Relaxed structures from a DFT study of randomly placed Al vacancies in PtAl (P213); 6.2 per 100 lattice sites, or 12% of the Al sites

They can include metastable forms, forms that only their symmetry keeps from distorting, and reference structures, such as a clean host or a free molecule. Many lattices were held, and may come from another functional. Learned potentials proposed many of the starting structures, and made any amorphous part.

A periodic cell (84 Al and 96 Pt atoms), relaxed in PBEsol with the lattice free:
180
Lattice="-0.0155 -9.642 -9.666 -0.0144 -9.642 9.6661 -14.4756 -0.0225 -0.0008" pbc="T T T"
Pt -5.588 -11.292 -7.968
Pt -0.78 -11.274 -7.971
Al -11.312 -8.911 -7.993
Al -6.441 -8.876 -7.951
Al -1.777 -8.837 -7.99
Al -13.729 -12.82 -6.463
Al -4.149 -12.822 -6.481
Pt -12.825 -10.395 -6.481
Pt -7.991 -10.374 -6.529
Pt -3.249 -10.323 -6.491
Al -13.774 -7.965 -6.469
Al -8.899 -7.997 -6.487
Pt -6.559 -12.784 -5.57
Pt -1.721 -12.773 -5.575
Al -10.375 -10.495 -5.59
Al -0.838 -10.337 -5.588
Pt -11.322 -8.015 -5.574
Pt -1.785 -7.907 -5.586
Al -5.442 -5.721 -5.561
Pt -11.331 -12.84 -5.52
Al -5.62 -10.371 -5.459
Pt -6.501 -7.997 -5.528
Pt -4.161 -13.782 -4.18
Pt -4.138 -8.768 -4.194
Pt -13.81 -13.777 -4.053
Pt -8.948 -13.741 -4.113
Al -12.827 -11.402 -4.055
Al -7.999 -11.349 -4.086
Al -3.287 -11.271 -4.072
Pt -8.921 -8.972 -4.08
Pt -13.749 -8.934 -4.103
Al -7.959 -6.561 -4.053
Al -12.837 -6.476 -4.092
Pt -8.89 -4.161 -4.114
Pt -4.078 -4.136 -4.098
Al -6.524 -13.942 -3.335
Pt -10.35 -16.108 -3.163
Al -1.785 -13.667 -3.164
Pt -10.429 -11.402 -3.152
Pt -0.801 -11.295 -3.174
Al -11.309 -8.953 -3.179
Al -1.761 -8.846 -3.217
Pt -5.588 -6.556 -3.163
Pt -10.407 -6.529 -3.152
Pt -0.755 -6.532 -3.184
Al -11.307 -4.069 -3.191
Al -6.487 -4.088 -3.186
Al -1.686 -4.128 -3.2
Pt -0.788 -16.115 -3.144
Pt -5.588 -11.528 -3.106
Pt -5.474 -16.218 -3.046
Pt -12.807 -15.185 -1.717
Pt -7.997 -15.225 -1.71
Pt -3.188 -15.117 -1.677
Al -8.967 -12.864 -1.687
Al -13.715 -12.802 -1.666
Pt -12.777 -10.426 -1.689
Pt -7.957 -10.41 -1.728
Pt -3.189 -10.391 -1.717
Al -13.748 -8.022 -1.671
Al -8.854 -8.04 -1.691
Al -4.132 -8.036 -1.745
Pt -12.798 -5.58 -1.663
Pt -7.958 -5.598 -1.654
Pt -3.165 -5.639 -1.719
Al -13.735 -3.184 -1.68
Al -8.869 -3.159 -1.733
Al -4.07 -3.195 -1.677
Al -13.752 -17.62 -1.649
Pt -1.732 -17.597 -0.777
Al -10.456 -15.16 -0.803
Al -5.566 -15.197 -0.78
Al -0.789 -15.192 -0.764
Pt -6.582 -12.818 -0.762
Al -5.578 -10.443 -0.813
Pt -11.328 -8.008 -0.754
Al -0.772 -5.591 -0.767
Pt -11.325 -17.611 -0.745
Pt -6.546 -17.575 -0.746
Pt -11.394 -12.769 -0.669
Pt -1.723 -12.782 -0.748
Al -10.415 -10.438 -0.739
Al -0.716 -10.438 -0.738
Pt -6.522 -8.011 -0.707
Pt -1.696 -7.999 -0.737
Al -10.389 -5.601 -0.734
Al -5.562 -5.625 -0.748
Pt -11.322 -3.158 -0.744
Pt -6.484 -3.152 -0.73
Pt -1.683 -3.163 -0.737
Pt -4.15 -18.508 0.645
Pt -8.932 -18.545 0.733
Al -8.009 -16.117 0.743
Al -3.229 -16.121 0.704
Pt -13.804 -13.742 0.678
Pt -4.131 -13.661 0.676
Al -7.985 -11.318 0.725
Al -3.17 -11.302 0.723
Pt -13.709 -8.973 0.728
Pt -8.936 -4.072 0.705
Pt -13.77 -18.536 0.768
Al -12.831 -16.094 0.752
Pt -8.981 -13.74 0.784
Pt -8.913 -8.903 0.753
Pt -4.104 -8.911 0.754
Al -12.823 -6.522 0.759
Al -7.966 -6.455 0.844
Al -3.188 -6.483 0.753
Pt -13.731 -4.099 0.756
Pt -4.118 -4.083 0.764
Al -12.813 -1.67 0.767
Al -7.993 -1.678 0.761
Al -3.184 -1.62 0.759
Pt -5.544 -16.178 1.692
Pt -10.426 -16.115 1.674
Pt -0.777 -16.126 1.659
Al -6.494 -13.723 1.666
Al -1.672 -13.682 1.68
Al -11.477 -13.614 1.691
Pt -0.675 -11.358 1.668
Pt -10.362 -11.339 1.682
Pt -5.578 -11.317 1.691
Al -11.334 -8.974 1.661
Al -1.638 -8.934 1.666
Al -6.484 -8.847 1.709
Pt -10.386 -6.521 1.702
Pt -0.75 -6.491 1.677
Al -11.275 -4.068 1.725
Al -6.569 -4.066 1.743
Al -1.675 -4.057 1.67
Pt -10.356 -1.712 1.69
Pt -5.565 -6.432 1.763
Pt -3.138 -15.202 3.074
Pt -12.803 -10.496 3.062
Pt -7.937 -10.397 3.125
Pt -12.878 -15.172 3.167
Pt -7.946 -15.229 3.166
Al -8.891 -12.796 3.225
Al -4.102 -12.84 3.173
Pt -3.195 -10.374 3.154
Al -13.7 -8.067 3.158
Al -8.843 -7.944 3.245
Al -4.103 -7.931 3.218
Pt -12.803 -5.589 3.17
Pt -3.139 -5.539 3.176
Pt -7.885 -5.536 3.317
Al -0.708 -10.435 4.035
Al -10.441 -15.222 4.064
Al -0.804 -15.188 4.094
Pt -11.338 -12.787 4.081
Pt -6.528 -12.795 4.133
Pt -1.699 -12.756 4.07
Al -10.366 -10.415 4.078
Al -5.657 -10.384 4.139
Pt -11.294 -7.972 4.099
Pt -1.662 -7.995 4.09
Al -10.327 -5.552 4.101
Al -0.758 -5.572 4.088
Pt -6.498 -7.87 4.169
Pt -13.765 -13.701 5.545
Al -12.839 -11.313 5.522
Pt -8.866 -8.996 5.539
Al -3.202 -11.322 5.58
Pt -13.739 -8.909 5.593
Pt -4.133 -8.898 5.575
Al -12.757 -6.459 5.606
Al -3.206 -6.489 5.61
Pt -10.385 -11.316 6.477
Pt -5.577 -11.342 6.504
Pt -0.777 -11.319 6.496
Al -11.269 -8.881 6.493
Al -6.512 -8.886 6.497
Al -1.726 -8.874 6.508
Al -8.882 -7.985 7.918
Pt -12.834 -10.392 7.99
Pt -7.985 -10.41 7.961
Pt -3.175 -10.381 7.984
Al -10.4 -10.412 8.895
Al -0.789 -10.371 8.92
Al -5.586 -10.348 8.881

A periodic cell (84 Al and 96 Pt atoms), relaxed in PBEsol with the lattice free:
180
Lattice="4.8206 -9.6457 4.8134 14.475 4.8339 0.0087 0.0046 4.8463 14.4824" pbc="T T T"
Pt 5.594 0.745 0.731
Al 11.301 3.209 0.71
Pt 4.074 -1.651 1.667
Al 8.02 0.74 1.689
Al 3.179 0.795 1.667
Al 12.796 0.762 1.693
Pt 8.905 3.205 1.658
Pt 13.704 3.189 1.664
Al 5.605 -3.16 3.149
Pt 11.276 -0.718 3.14
Pt 1.648 -0.744 3.167
Pt 6.497 -0.71 3.171
Pt 16.126 -0.739 3.168
Al 10.385 1.683 3.192
Al 15.201 1.663 3.214
Al 5.585 1.773 3.168
Pt 11.274 4.108 3.194
Al 8.928 -5.433 3.916
Pt 12.757 -3.134 3.991
Al 4.083 -5.564 4.058
Pt 3.161 -3.128 4.092
Pt 7.922 -3.104 4.121
Pt 17.58 -3.131 4.082
Al 8.901 -0.772 4.135
Al 4.067 -0.714 4.078
Al 13.683 -0.732 4.128
Pt 7.961 1.648 4.108
Pt 3.193 1.733 4.077
Pt 12.796 1.67 4.132
Al 8.781 4.113 4.073
Al 13.694 4.065 4.124
Pt 10.373 -4.039 5.42
Al 11.309 -6.42 5.526
Al 6.435 3.197 5.507
Pt 5.566 -8.883 5.553
Al 6.517 -6.438 5.574
Pt 5.57 -4.073 5.597
Pt 15.174 -4.054 5.572
Al 1.608 -1.656 5.633
Al 6.565 -1.615 5.623
Al 11.306 -1.638 5.551
Al 16.107 -1.625 5.591
Pt 5.557 0.744 5.555
Pt 10.314 0.746 5.569
Pt 0.73 0.779 5.575
Al 11.273 3.127 5.638
Pt 15.14 0.774 5.657
Pt 8.953 -6.447 6.443
Pt 4.072 -6.457 6.503
Al 3.127 -4.029 6.502
Al 12.716 -4.005 6.459
Al 17.613 -4.041 6.484
Pt 4.116 -1.658 6.506
Pt 13.693 -1.654 6.538
Al 3.16 0.773 6.485
Pt 8.818 3.137 6.484
Pt 4.124 3.168 6.528
Al 8.125 -4.074 6.584
Pt 8.988 -1.726 6.555
Pt 13.662 3.172 6.566
Al 12.824 5.583 6.577
Pt 11.385 -0.604 7.83
Pt 11.204 -5.382 7.942
Al 5.662 1.658 7.943
Al 5.6 -7.95 7.982
Pt 6.532 -5.528 7.996
Al 5.617 -3.124 8.008
Al 15.155 -3.122 8.028
Pt 1.726 -0.692 7.989
Pt 6.609 -0.682 7.955
Pt 16.127 -0.69 7.997
Al 0.687 1.639 8.045
Al 10.364 1.655 7.956
Pt 6.523 4.104 7.971
Pt 11.356 4.092 8.025
Al 15.175 1.805 8.076
Al 4.072 -5.544 8.907
Pt 3.124 -3.085 8.948
Pt 8.011 -3.094 8.939
Pt 12.645 -3.071 8.871
Pt 17.627 -3.139 8.914
Al 9.097 -0.825 8.888
Al 4.093 -0.739 8.91
Al 13.654 -0.707 8.898
Pt 3.156 1.682 8.919
Pt 12.764 1.705 8.902
Al 4.076 4.086 8.909
Al 8.914 4.072 8.881
Pt 8.004 1.65 8.951
Pt 12.746 6.581 8.98
Pt 10.341 -4.092 10.258
Pt 10.405 5.549 10.345
Al 6.541 -6.44 10.388
Pt 5.571 -4.059 10.391
Pt 15.199 -4.084 10.399
Al 16.131 -1.65 10.407
Al 6.56 -1.633 10.404
Pt 10.417 0.742 10.407
Pt 5.605 0.756 10.384
Pt 15.2 0.751 10.355
Al 1.606 3.145 10.401
Al 6.516 3.179 10.412
Al 11.392 3.175 10.41
Pt 15.226 5.474 10.35
Al 12.735 -4.009 11.232
Pt 13.838 3.165 11.248
Al 8.033 -4.079 11.28
Pt 4.156 -1.683 11.314
Pt 13.736 -1.705 11.289
Pt 8.979 -1.65 11.317
Al 3.145 0.681 11.273
Al 12.819 0.743 11.276
Al 8.037 0.774 11.345
Al 17.609 0.823 11.317
Pt 4.068 3.136 11.327
Al 7.988 5.628 11.307
Al 12.833 5.552 11.257
Pt 18.555 -1.633 11.358
Pt 8.949 3.178 11.35
Pt 13.724 7.928 11.373
Al 10.443 -3.127 12.736
Pt 11.382 -0.747 12.712
Al 10.451 6.525 12.733
Pt 6.466 -5.547 12.808
Al 15.215 -3.123 12.835
Pt 6.547 -0.709 12.84
Pt 16.157 -0.708 12.782
Al 5.594 1.672 12.839
Al 15.236 1.682 12.778
Pt 1.661 4.087 12.803
Pt 6.523 4.087 12.83
Pt 11.318 4.073 12.824
Pt 16.159 4.059 12.781
Al 15.213 6.458 12.791
Al 5.578 -3.151 12.856
Al 10.4 1.597 12.92
Pt 8.008 -3.126 13.721
Al 4.075 -0.75 13.727
Al 13.743 -0.776 13.743
Pt 3.129 1.674 13.714
Pt 12.81 1.668 13.732
Al 4.077 4.105 13.731
Al 13.739 4.07 13.679
Pt 12.804 6.509 13.735
Al 13.689 8.973 13.684
Pt 12.758 -3.101 13.752
Al 9.025 -0.741 13.794
Pt 8.004 1.635 13.82
Pt 17.619 1.688 13.764
Al 8.91 4.048 13.78
Pt 8.018 6.528 13.754
Al 18.445 -0.717 13.857
Pt 10.418 -4.083 15.158
Pt 5.55 0.732 15.236
Pt 15.257 0.667 15.2
Al 1.643 3.174 15.231
Pt 10.403 5.602 15.213
Pt 5.524 -4.07 15.255
Al 6.518 -1.624 15.256
Al 6.525 3.126 15.283
Al 11.274 3.108 15.296
Al 16.136 3.106 15.259
Pt 15.203 5.565 15.251
Pt 10.269 0.743 15.422
Al 7.99 -4.056 16.117
Pt 8.936 -1.677 16.131
Pt 13.795 -1.681 16.107
Al 12.769 0.714 16.082
Al 3.165 0.766 16.144
Pt 4.063 -1.669 16.155
Pt 8.915 3.113 16.235
Pt 13.718 3.172 16.157
Pt 11.331 -0.769 17.53
Pt 16.172 -0.717 17.533
Al 5.542 -3.139 17.622
Al 10.434 -3.129 17.574
Pt 6.53 -0.672 17.599
Al 15.242 1.639 17.591
Pt 7.992 -3.083 18.54
Al 13.724 -0.699 18.474

A periodic cell (84 Al and 96 Pt atoms), relaxed in PBEsol with the lattice free:
180
Lattice="0 -9.6569 -9.6495 0.0047 -9.648 9.6406 -14.4781 -4.8227 -0.0058" pbc="T T T"
Al -3.236 -11.334 -8.951
Pt -13.754 -13.794 -8.907
Pt -5.647 -11.374 -7.984
Pt -0.759 -11.33 -7.985
Al -1.705 -8.874 -8.006
Pt -7.947 -15.166 -6.573
Pt -12.754 -15.205 -6.526
Al -8.927 -12.868 -6.545
Al -13.684 -12.84 -6.526
Al -4.156 -12.848 -6.517
Pt -7.964 -10.424 -6.502
Pt -3.17 -10.413 -6.516
Al -4.069 -7.931 -6.542
Al -10.35 -15.235 -5.633
Al -5.62 -15.219 -5.611
Pt -11.338 -12.829 -5.55
Pt -1.685 -12.817 -5.602
Al -10.387 -10.44 -5.564
Al -5.577 -10.415 -5.581
Al -0.743 -10.402 -5.599
Pt -1.667 -7.974 -5.577
Pt -6.442 -7.938 -5.571
Pt -6.557 -12.813 -5.524
Pt -13.735 -18.562 -4.072
Al -12.769 -16.152 -4.081
Al -8.029 -16.213 -4.125
Al -3.185 -16.137 -4.055
Pt -13.716 -13.76 -4.092
Pt -8.907 -13.752 -4.069
Pt -4.131 -13.73 -4.114
Al -3.178 -11.346 -4.058
Pt -13.766 -8.912 -4.054
Pt -8.901 -8.9 -4.093
Pt -4.088 -8.899 -4.114
Al -3.168 -6.419 -4.097
Al -12.814 -11.31 -4.045
Al -7.997 -11.321 -4.039
Al -11.212 -18.547 -3.157
Pt -5.587 -16.162 -3.169
Al -11.277 -13.708 -3.155
Al -1.731 -13.718 -3.157
Pt -0.742 -11.325 -3.163
Al -6.474 -8.887 -3.172
Al -1.665 -8.896 -3.165
Pt -10.334 -16.171 -3.138
Pt -0.746 -16.146 -3.15
Al -6.455 -13.696 -3.092
Pt -5.522 -11.357 -3.116
Pt -10.381 -11.273 -3.095
Al -11.313 -8.903 -3.121
Pt -5.528 -6.47 -3.122
Pt -0.773 -6.506 -3.126
Pt -12.817 -20.032 -1.665
Pt -8.016 -20.026 -1.723
Pt -12.791 -15.21 -1.671
Pt -7.956 -15.202 -1.726
Pt -3.177 -15.184 -1.665
Al -13.707 -12.787 -1.662
Pt -12.796 -10.375 -1.65
Pt -7.89 -10.367 -1.683
Pt -3.177 -10.37 -1.704
Al -13.801 -8.005 -1.655
Al -4.047 -7.943 -1.68
Pt -7.998 -5.563 -1.661
Pt -3.187 -5.447 -1.726
Al -13.73 -17.638 -1.65
Al -4.077 -17.588 -1.643
Al -8.89 -12.708 -1.569
Al -8.942 -8.037 -1.643
Al -5.599 -20.077 -0.777
Al -10.384 -20.033 -0.797
Pt -11.316 -17.613 -0.762
Pt -6.526 -17.635 -0.809
Al -10.345 -15.247 -0.775
Pt -1.71 -12.809 -0.775
Al -0.771 -10.407 -0.755
Al -0.792 -5.504 -0.812
Pt -1.795 -3.148 -0.806
Pt -1.702 -17.594 -0.723
Al -5.549 -15.2 -0.746
Al -0.816 -15.231 -0.717
Pt -11.279 -12.783 -0.734
Pt -6.55 -12.755 -0.668
Al -5.569 -10.446 -0.733
Pt -11.33 -7.976 -0.709
Pt -6.501 -7.96 -0.741
Pt -1.663 -7.967 -0.727
Al -10.427 -5.566 -0.667
Al -5.587 -5.504 -0.739
Pt -6.503 -3.141 -0.716
Pt -8.889 -9.045 0.626
Al -8.015 -20.997 0.715
Pt -4.082 -18.559 0.685
Pt -8.897 -18.539 0.702
Al -7.967 -16.155 0.698
Al -12.814 -16.148 0.748
Pt -8.872 -13.769 0.73
Pt -4.067 -13.764 0.717
Pt -13.72 -13.722 0.74
Al -3.213 -11.352 0.704
Al -12.717 -11.278 0.732
Pt -13.698 -8.907 0.741
Pt -4.091 -8.9 0.723
Al -3.192 -6.424 0.702
Pt -8.945 -4.119 0.736
Pt -4.147 -4.049 0.729
Al -12.801 -21.034 0.762
Pt -13.733 -18.582 0.764
Al -12.749 -6.468 0.784
Al -8.007 -6.527 0.787
Al -11.282 -18.576 1.645
Al -6.467 -18.521 1.627
Pt -5.533 -16.106 1.65
Al -1.694 -13.775 1.629
Pt -10.24 -11.296 1.578
Al -11.193 -8.918 1.65
Al -6.566 -8.925 1.631
Pt -0.731 -6.474 1.633
Al -1.695 -4.059 1.586
Pt -10.412 -21.009 1.651
Pt -10.395 -16.154 1.66
Pt -0.725 -16.177 1.675
Al -11.271 -13.692 1.651
Al -6.451 -13.714 1.704
Pt -5.56 -11.337 1.687
Pt -0.763 -11.339 1.658
Al -1.673 -8.908 1.672
Pt -10.33 -6.57 1.723
Pt -5.587 -6.534 1.682
Al -8.845 -17.643 3.132
Pt -7.929 -15.215 3.136
Pt -3.151 -15.21 3.115
Al -8.835 -12.743 3.115
Pt -12.776 -10.383 3.147
Pt -7.979 -10.341 3.084
Pt -3.167 -5.578 3.135
Pt -12.787 -20.05 3.17
Al -13.732 -17.64 3.19
Pt -12.789 -15.212 3.158
Al -4.128 -12.862 3.168
Al -13.716 -12.798 3.155
Pt -3.171 -10.417 3.176
Al -13.699 -7.97 3.155
Al -4.108 -8.007 3.169
Al -10.322 -10.367 4.001
Pt -6.557 -8.002 4.046
Pt -11.288 -17.624 4.082
Al -10.352 -15.217 4.066
Al -0.784 -15.204 4.111
Pt -11.279 -12.782 4.073
Pt -1.7 -12.83 4.075
Pt -6.546 -12.736 4.135
Al -5.65 -10.432 4.131
Al -0.771 -10.431 4.092
Pt -11.306 -7.956 4.071
Pt -1.671 -7.976 4.083
Al -0.745 -5.566 4.055
Al -7.914 -16.092 5.545
Pt -4.218 -13.813 5.46
Pt -8.868 -13.716 5.503
Pt -8.871 -8.977 5.49
Al -12.819 -16.148 5.583
Pt -13.734 -13.719 5.562
Al -12.772 -11.294 5.584
Pt -4.088 -8.95 5.563
Al -3.165 -11.536 5.714
Pt -10.303 -11.306 6.416
Pt -10.373 -16.135 6.503
Al -11.278 -13.699 6.49
Al -6.478 -13.701 6.492
Pt -5.51 -11.381 6.53
Pt -0.768 -11.349 6.51
Al -6.528 -8.95 6.459
Al -1.666 -8.912 6.488
Pt -12.807 -15.197 7.977
Al -13.725 -12.799 8.009
Al -8.855 -12.782 7.954
Pt -3.167 -10.355 7.956
Pt -11.299 -12.802 8.91
Al -0.779 -10.411 8.893
